Relaxed structures: Hg0.3125Zn0.125Mg0.5625S/Zn0.6875Cd0.3125Se on GaAs(001)

Each layer is strained to the substrate's lattice, and an alloy is one quasirandom cell.

Bulk Hg0.3125Zn0.125Mg0.5625S, strained in its (001) plane (5 Hg, 9 Mg, 16 S and 2 Zn atoms), relaxed in r2SCAN+rVV10:
32
Lattice="7.9917 0 0 0 7.9917 0 0 0 11.5045" pbc="T T T"
Mg 3.995 0.002 0.627
Hg 7.976 0.007 0.603
Mg 3.997 3.994 0.633
Mg 0 3.994 0.684
S 2.003 3.993 2.033
S 5.995 4.085 2.074
S 5.92 7.923 2.126
S 2.054 7.976 2.081
Hg 1.972 1.994 3.618
Hg 6.035 2.019 3.576
Mg 6.004 5.996 3.624
Hg 1.955 5.976 3.656
S 4.009 2.06 5.121
S 4.062 5.913 5.083
S 0.001 1.935 5.222
S 7.917 6.053 5.189
Zn 0.02 7.989 6.534
Mg 0.004 3.995 6.554
Mg 3.994 3.994 6.56
Hg 3.99 7.978 6.584
S 5.991 3.994 7.929
S 1.868 0.067 7.998
S 2.004 3.951 7.965
S 6.147 7.988 7.955
Zn 1.989 2.025 9.331
Mg 5.994 2.002 9.319
Mg 2 5.993 9.324
Mg 5.997 5.986 9.321
S 3.941 1.992 10.685
S 0.049 2.093 10.657
S 0.001 5.891 10.686
S 4.001 6.001 10.723

A superlattice of the two layers (6 Cd, 9 Hg, 13 Mg, 24 S, 24 Se and 20 Zn atoms), relaxed in r2SCAN:
96
Lattice="7.9917 0 0 0 7.9917 0 0 0 35.1692" pbc="T T T"
Hg 7.958 7.95 0.547
Mg 4.027 7.972 0.645
Mg 4.035 4.017 0.7
Mg 7.977 4.007 0.738
S 2.007 4 2.046
S 6.011 4.11 2.145
S 5.939 7.908 2.15
S 2.046 7.96 2.052
Hg 1.967 1.967 3.604
Hg 6.029 1.998 3.599
Hg 1.97 5.993 3.671
Mg 6.035 6.02 3.677
S 3.993 2.055 5.131
S 4.072 5.912 5.104
S 0.007 1.939 5.238
S 7.941 6.059 5.225
Zn 0.015 0.011 6.566
Mg 0.008 3.993 6.569
Mg 3.985 3.986 6.569
Hg 3.986 7.977 6.603
S 5.985 3.992 7.936
S 1.868 0.06 8.019
S 2.002 3.955 7.981
S 6.139 7.985 7.978
Zn 1.98 2.023 9.332
Mg 5.983 2.005 9.327
Mg 1.997 5.991 9.346
Mg 5.992 5.976 9.336
S 3.933 1.987 10.687
S 0.039 2.075 10.658
S 7.988 5.897 10.699
S 3.996 6.013 10.735
Mg 3.979 0.014 12.147
Hg 7.975 0.005 12.145
Mg 3.991 3.991 12.117
Mg 0.006 3.978 12.168
S 2.003 3.992 13.512
S 5.991 4.067 13.528
S 2.053 0 13.628
S 5.902 7.928 13.654
Hg 6.002 2.045 15.085
Mg 6.007 5.949 15.079
Hg 1.972 2.037 15.151
Hg 1.974 5.947 15.167
S 4.09 5.86 16.576
S 7.965 2.013 16.733
S 4.005 2.128 16.671
S 7.897 5.98 16.65
Zn 7.964 7.967 17.928
Zn 4.017 4.025 18.006
Zn 7.967 4.022 17.984
Cd 4.018 7.962 17.977
Se 1.988 4.023 19.397
Se 1.871 7.982 19.444
Se 6.001 4.018 19.459
Se 6.12 7.981 19.511
Zn 1.96 2.014 20.806
Zn 6.031 2.013 20.867
Zn 1.959 5.996 20.854
Zn 6.038 5.992 20.922
Se 3.977 1.911 22.178
Se 3.971 6.093 22.232
Se 0.02 2.019 22.302
Se 0.034 5.981 22.362
Zn 0.029 0.029 23.735
Zn 3.964 0.029 23.731
Zn 0.028 3.973 23.761
Cd 3.947 3.98 23.771
Se 5.993 0.008 25.099
Se 1.995 0.113 25.221
Se 6.104 4.001 25.217
Se 1.867 3.893 25.344
Zn 1.955 1.976 26.845
Cd 6.058 1.968 26.845
Cd 1.944 6.034 26.832
Cd 6.064 6.035 26.839
Se 3.898 2.085 28.309
Se 4.002 5.903 28.425
Se 0.112 1.964 28.484
Se 0.01 6.019 28.604
Cd 3.977 0.035 29.923
Zn 0.027 3.963 29.927
Zn 3.97 3.963 29.872
Zn 0.029 0.028 29.989
Se 5.972 3.953 31.299
Se 2.023 3.974 31.36
Se 1.919 0.015 31.519
Se 6.082 0.014 31.462
Zn 5.975 2.028 32.825
Zn 5.978 5.937 32.759
Zn 2.022 5.952 32.821
Zn 2.019 2.035 32.876
Se 7.974 2.112 34.227
Se 7.978 5.844 34.161
Se 4.019 5.974 34.232
Se 4.017 2.015 34.29
